Relaxed structures: amorphous In75Mg25 oxide

A learned potential made each cell by melting and quenching, and DFT then relaxed it at 0 K.

A cell of the glass, with its volume free (In32Mg10O58), relaxed in r2SCAN+rVV10:
100
Lattice="10.8989 0 0 0 10.8989 0 0 0 10.8989" pbc="T T T"
O 5.752 4.423 0.024
In 7.45 3.029 0.385
In 5.869 8.801 0.365
O 3.046 4.627 0.634
O 6.117 1.501 0.699
O 10.625 9.248 0.674
O 3.317 1.876 0.941
Mg 1.669 2.994 0.903
In 9.908 4.96 0.929
O 7.726 9.932 0.971
O 1.212 6.711 1.2
In 4.905 5.778 1.43
In 9.602 0.013 1.452
O 0.605 1.182 1.559
O 9.255 6.89 1.627
In 2.555 0.058 1.762
O 4.685 10.067 1.788
O 8.625 3.616 2.022
O 6.052 7.535 2.126
Mg 6.55 0.109 2.217
O 0.525 4.073 2.273
In 4.609 2.544 2.389
In 0.257 8.066 2.491
In 2.01 5.495 2.706
O 5.796 4.275 2.872
Mg 4.244 8.456 2.925
In 7.89 7.862 2.99
O 1.832 9.441 3.011
O 8.834 1.088 3.143
In 10.498 2.391 3.053
O 3.783 6.52 3.097
O 9.564 9.264 3.133
O 3.164 3.83 3.428
O 6.108 1.584 3.514
O 3.411 0.964 3.695
In 7.519 3.229 3.786
O 6.877 9.803 3.916
O 0.788 6.673 4.012
Mg 4.571 5.042 4.277
O 9.589 3.593 4.612
O 8.469 6.577 4.561
O 0.748 1.398 4.66
O 3.992 9.303 4.725
In 8.749 10.449 4.652
In 5.231 0.113 4.766
In 10.288 5.526 4.914
In 2.058 10.432 4.907
In 2.558 2.594 4.964
O 5.587 6.216 5.427
O 7.125 3.318 5.789
O 1.162 3.984 5.887
O 4.062 3.801 6.111
In 4.539 7.882 6.108
O 9.266 9.04 6.144
O 9.194 0.951 6.162
In 10.581 2.525 6.174
O 3.032 1.019 6.34
In 7.983 7.417 6.406
O 5.845 0.699 6.642
O 1.164 9.754 6.7
In 6.007 4.74 6.831
O 2.767 6.894 6.756
Mg 2.575 4.938 6.897
O 10.418 6.198 6.914
O 6.341 8.467 6.968
Mg 4.576 2.111 7.215
In 7.562 1.919 7.308
In 0.846 7.761 7.26
O 7.769 5.752 7.705
In 9.803 10.4 7.668
O 3.954 9.353 7.849
O 9.618 2.938 8.002
Mg 6.008 10.077 7.957
In 2.574 0.124 8.18
O 6.027 3.139 8.305
O 7.916 0.147 8.432
In 9.601 4.972 8.483
O 4.967 5.766 8.458
O 2.452 4.638 8.769
O 10.26 8.725 8.825
O 0.48 0.501 8.86
In 3.815 7.517 8.88
O 3.768 1.762 8.994
O 1.784 7.621 9.249
In 6.722 5.829 9.614
Mg 10.427 2.092 9.698
In 4.138 3.8 9.654
O 5.686 10.307 9.851
O 10.367 6.193 9.983
In 0.994 9.449 10.005
O 7.32 7.716 10.077
O 8.358 4.564 10.23
Mg 7.394 0.266 10.308
In 1.54 5.683 10.294
O 0.315 3.695 10.522
O 2.711 10.396 10.509
Mg 4.429 0.705 10.587
In 9.27 7.9 10.594
O 8.933 1.441 10.817
O 4.512 7.253 10.807

A cell of the glass, with its volume free (In32Mg11O59), relaxed in r2SCAN+rVV10:
102
Lattice="10.9429 0 0 0 10.9429 0 0 0 10.9429" pbc="T T T"
O 0.416 8.259 0.032
In 6.347 1.917 0.232
O 5.987 6.424 0.229
O 2.124 2.795 0.319
O 0.318 0.254 0.427
O 8.421 8.51 0.491
Mg 9.388 4.528 0.669
O 3.27 6.413 0.697
O 5.189 3.575 0.811
O 5.327 9.548 0.838
Mg 7.281 9.949 1.042
O 0.38 4.887 1.126
Mg 2.199 0.378 1.211
In 1.31 6.761 1.338
O 4.013 1.07 1.537
O 9.397 2.606 1.495
In 4.675 7.705 1.508
Mg 0.446 2.978 1.646
In 10.862 9.558 1.681
O 6.811 0.737 1.968
In 3.371 2.96 1.967
In 8.682 7.31 2.101
O 2.003 9.537 2.119
In 6.105 4.771 2.166
O 8.244 5.308 2.158
O 1.541 1.864 2.726
O 10.634 7.67 2.674
In 5.053 10.857 2.801
In 8.358 1.606 3.046
O 5.376 6.446 3.044
O 9.914 10.866 3.103
O 7.635 8.799 3.157
O 2.196 6.754 3.396
O 4.148 3.979 3.496
O 4.625 8.95 3.486
O 6.934 3.334 3.575
In 2.592 8.851 3.989
In 8.63 4.579 4.184
In 0.489 1.203 4.384
In 6.257 7.774 4.416
O 9.556 2.645 4.466
Mg 0.364 7.073 4.499
O 10.505 5.324 4.55
O 4.86 0.708 4.744
In 3.494 5.693 4.701
In 8.874 9.823 4.686
O 7.567 0.535 4.767
O 1.862 10.589 4.933
In 5.31 2.789 4.976
O 7.587 6.132 5.169
O 10.025 8.323 5.504
O 1.792 7.974 5.726
O 4.852 7.032 5.782
O 1.312 2.502 5.87
O 10.191 0.255 5.99
O 4.574 4.44 6.001
O 7.121 8.913 6.068
Mg 6.186 10.744 6.105
In 8.535 1.794 6.216
In 0.197 4.329 6.226
In 3.253 0.33 6.348
O 2.085 5.248 6.45
Mg 6.224 5.322 6.436
O 7.006 3.378 6.509
Mg 0.596 9.482 6.451
In 8.67 7.251 6.741
O 4.281 2.021 6.933
Mg 3.13 3.652 7.205
O 9.829 2.985 7.343
O 4.663 10.033 7.31
O 7.237 0.73 7.536
O 9.911 5.7 7.481
In 5.452 8.069 7.497
In 0.407 1.505 7.602
In 2.132 7.014 7.648
O 1.675 10.813 7.643
O 6.883 6.386 7.967
In 5.923 2.519 8.188
O 0.659 8.407 8.174
O 1.809 2.782 8.538
O 8.921 8.298 8.584
In 8.811 4.343 8.688
O 3.932 7.288 8.727
In 8.181 10.243 8.744
O 10.137 0.25 8.904
O 4.246 3.906 8.938
O 6.373 9.049 9.206
O 1.298 6.031 9.352
Mg 10.535 7.162 9.366
O 7.341 3.157 9.642
In 0.982 9.925 9.568
O 5.07 1.25 9.687
Mg 3.198 1.975 9.735
In 4.652 10.127 9.724
In 7.487 7.275 9.915
In 1.149 4.162 9.99
In 4.391 5.624 10.014
O 10.169 3.348 10.066
O 9.054 5.879 10.209
O 2.775 10.823 10.223
O 7.852 0.35 10.59
In 9.657 1.407 10.633

A cell of the glass, with its volume free (In32Mg10O58), relaxed in r2SCAN+rVV10:
100
Lattice="10.8851 0 0 0 10.8851 0 0 0 10.8851" pbc="T T T"
In 10.068 8.584 0.022
O 2.529 5.621 0.137
O 8.066 4.224 0.224
In 2.317 10.097 0.229
O 8.495 7.039 0.264
O 5.447 5.493 0.419
O 9.835 10.551 0.607
In 4.368 7.181 0.749
Mg 5.724 10.171 0.651
In 1.845 3.707 0.796
O 10.859 4.791 0.804
Mg 4.091 1.922 1.014
O 5.907 2.495 1.308
O 3.949 10.842 1.343
In 1.303 6.469 1.643
O 8.515 1.804 1.673
In 9.336 3.808 1.793
Mg 6.334 4.428 1.751
O 10.58 7.719 1.861
O 1.237 10.319 2.242
In 10.303 0.786 2.298
O 2.632 2.317 2.287
In 8.099 7.048 2.303
O 6.033 7.349 2.311
O 3.151 7.293 2.438
O 6.564 10.2 2.356
O 1.852 4.841 2.817
In 6.588 1.291 2.861
O 8.017 5.021 2.925
In 2.946 0.334 3.327
O 10.443 2.761 3.269
O 5.336 4.46 3.526
In 10.761 8.893 3.557
In 3.652 5.628 3.685
In 5.567 8.79 3.666
In 1.498 3.162 4.066
O 8.965 7.718 4.112
O 9.824 10.679 4.091
O 4.782 1.173 4.328
O 3.723 9.529 4.434
O 7.364 2.324 4.47
Mg 6.839 5.213 4.616
O 0.883 7.425 4.578
Mg 9.109 3.249 4.689
O 1.598 1.17 4.772
O 6.595 9.911 5.113
O 3.059 4.027 5.167
O 6.361 7.112 5.169
In 4.813 2.954 5.395
In 10.13 6.215 5.357
O 3.612 6.618 5.572
In 7.797 0.71 5.661
O 0.413 4.446 5.661
O 8.519 4.821 5.65
In 2.43 8.344 5.8
In 10.869 0.427 5.909
Mg 4.836 10.576 5.929
In 7.813 8.423 5.999
O 9.542 2.047 6.15
O 5.889 4.481 6.308
O 0.853 9.587 6.634
In 2.319 5.223 6.739
O 8.91 10.211 6.746
In 5.299 6.608 6.925
O 9.263 7.253 6.922
O 6.281 0.63 7.168
O 3.822 2.166 7.246
O 3.632 9.502 7.181
In 10.642 3.318 7.438
O 1.511 7.071 7.418
In 7.58 4.33 7.581
O 6.291 8.537 7.829
O 0.757 1.284 7.874
In 10.696 8.246 8.002
Mg 2.063 10.428 7.995
O 1.475 4.137 8.336
O 3.799 5.874 8.311
O 6.577 5.895 8.55
In 7.692 10.552 8.524
O 9.364 4.412 8.56
In 5.107 1.445 8.7
In 2.363 2.329 8.839
Mg 4.446 9.046 8.921
O 6.353 3.137 8.968
O 8.781 1.412 9.12
O 8.834 8.948 9.208
O 3.374 0.219 9.38
Mg 2.055 6.627 9.365
O 0.795 9.827 9.541
In 4.953 4.639 9.553
In 7.196 7.561 9.579
In 10.567 0.74 9.799
O 0.065 7.022 9.783
O 6.369 0.422 10.08
Mg 9.62 5.44 10.228
O 3.749 2.997 10.281
O 3.006 8.265 10.273
O 5.608 8.547 10.507
In 7.521 2.264 10.625
O 1.121 1.961 10.67

A cell of the glass, with its volume free (In32Mg11O59), relaxed in r2SCAN+rVV10:
102
Lattice="10.9756 0 0 0 10.9756 0 0 0 10.9756" pbc="T T T"
In 5.08 4.385 0.095
O 0.726 5.128 0.304
In 1.439 0.448 0.352
In 7.684 10.431 0.385
O 3.348 10.558 0.381
O 0.227 2.091 0.593
O 1.551 7.738 0.571
O 3.044 3.894 0.741
In 10.346 8.539 0.888
In 5.447 8.055 0.972
Mg 2.459 5.859 1.085
In 8.417 5.429 1.158
O 8.388 1.584 1.342
O 4.473 6.093 1.28
O 4.9 1.909 1.419
O 6.679 4.191 1.41
O 6.102 10.013 1.596
O 0.587 10.05 1.661
O 6.983 6.898 1.937
O 8.89 9.56 1.971
O 9.811 6.87 2.075
In 10.21 2.277 2.389
In 4.471 10.959 2.425
In 6.747 2.253 2.452
In 2.03 8.53 2.47
In 3.034 2.847 2.551
O 4.045 8.813 2.593
O 9.365 4.202 2.687
In 0.094 5.447 3.037
O 1.967 6.352 2.976
O 2.664 0.872 3.071
In 5.802 5.43 3.084
O 1.077 3.509 3.29
In 8.099 8.021 3.32
Mg 10.383 10.189 3.432
O 4.195 4.023 3.816
O 10.68 1.063 3.904
O 5.498 1.176 4.039
O 6.882 3.633 4.029
O 1.111 9.259 4.138
Mg 4.823 8.565 4.35
O 4.778 6.63 4.55
O 7.504 6.23 4.568
O 9.486 8.845 4.645
O 6.667 8.954 4.605
In 2.958 5.548 4.724
Mg 2.105 10.821 4.697
In 8.625 4.451 4.807
O 10.379 6.032 4.991
In 0.761 2.51 5.222
Mg 5.481 3.037 5.228
Mg 0.314 7.945 5.3
O 3.731 9.839 5.375
O 9.883 3.158 5.803
O 2.091 7.05 5.939
In 5.119 0.371 5.996
O 2.054 4.119 6.06
In 8.048 9.377 6.1
O 1.216 0.725 6.199
In 6.165 6.431 6.231
O 5.115 4.554 6.657
O 6.503 2.056 6.763
In 9.411 6.583 6.826
Mg 3.129 8.509 6.794
O 3.752 1.691 6.857
O 8.048 4.863 6.991
O 10.58 8.278 7.113
O 9.06 10.84 7.147
O 6.367 10.203 7.192
Mg 1.552 5.71 7.31
Mg 3.519 3.524 7.355
O 4.793 7.574 7.404
O 7.659 7.58 7.416
In 9.697 3.568 7.812
In 2.218 0.661 7.97
O 10.734 5.41 7.98
In 7.533 0.826 8.205
In 6.518 3.781 8.155
O 3.434 9.884 8.26
In 10.174 9.77 8.538
O 2.718 4.656 8.727
O 1.952 7.192 8.772
In 5.509 9.223 8.83
In 4.005 6.318 8.9
O 0.048 2.562 8.985
O 8.19 2.699 9.034
O 5.972 5.602 9.413
Mg 7.594 6.921 9.411
O 0.984 10.413 9.433
O 5.087 3.021 9.5
O 6.162 0.156 9.76
O 2.563 1.68 9.793
In 0.019 6.381 9.82
O 9.03 0.058 9.899
O 9.935 8.17 9.906
In 2.428 8.909 9.953
In 1.512 3.494 10.194
O 8.894 5.657 10.18
O 4.298 8 10.18
Mg 9.574 1.902 10.328
O 6.936 8.519 10.31
In 4.526 1.217 10.403
